Triclinic NbV2Ga3F18 from first principles

This crystal was built from NbGaF6 (R-3; itself a constructed crystal) by replacing 66.7% of the Nb by V in an ordered pattern. Relaxed with PBEsol (GPAW) in place of PBEsol (VASP), this cell has proportions that differ by 4%, so its geometry is uncertain.

VASP relaxed the cell in PBEsol, with PBE PAW potentials (F, V_sv, Ga_d, Nb_sv), a 520 eV cutoff, Gaussian smearing of 0.02 eV. That geometry also served for G0W0@r2SCAN (VASP).

Computing times, on virtual CPUs of a shared Intel Xeon server
Method | k-points | One run
PBEsol (VASP) | 3×3×3 | 4.2 min on 8 CPUs
r2SCAN (VASP) | 3×3×3 | 6.5 min on 12 CPUs
HSE06 (VASP) | 2×2×2 | 17 min on 16 CPUs
G0W0@r2SCAN (VASP) | 2×2×2 | 32 min on 16 CPUs
One run is the wall time to compute the 24-atom cell from scratch, at fixed geometry with those k-points, plus any analysis of its bands, orbitals and charges, which differs between methods.

The G0W0@r2SCAN gap is rough, as its basis and k-mesh aren't fully converged.

Property | Method and value
Band gap (eV) | PBEsol gives 0.68, G0W0@r2SCAN gives 1.98
Formation energy (eV/atom) | PBEsol gives −2.568
Volume per atom (Å³) | PBEsol gives 15.09
Harmonic-mean hole mass (m_e) | PBEsol gives 0.75

In PBEsol the gap is nearly direct in this ordered cell; the valence edge is mainly Ga s and F p; the conduction edge is mainly V d. In GPAW, PBEsol gives a band gap of 0.44 eV, a volume per atom of 14.59 Å³ and a harmonic-mean hole mass of 0.81 m_e. The machine-learned potential PET-OMat-S has no result, as it relaxes the crystal to another structure.

data_NbV2Ga3F18
_symmetry_space_group_name_H-M 'P-1'
_symmetry_Int_Tables_number 2
_cell_length_a 5.634
_cell_length_b 8.434
_cell_length_c 8.623
_cell_angle_alpha 109.19
_cell_angle_beta 103.3
_cell_angle_gamma 100.17
loop_
_atom_site_label
_atom_site_fract_x
_atom_site_fract_y
_atom_site_fract_z
F1 0.1446 0.8819 0.4321
F2 0.1895 0.4377 0.2469
F3 0.5765 0.2468 0.0692
F4 0.1081 0.414 0.6086
F5 0.4453 0.7324 0.278
F6 0.2863 0.0097 0.1433
F7 0.0365 0.3591 0.8667
F8 0.6249 0.3051 0.458
F9 0.7822 0.0265 0.1875
Ga1 0.189 0.1536 0.4128
Ga2 0.5 0.5 0
V1 0.1672 0.6529 0.3327
Nb1 0.5 0 0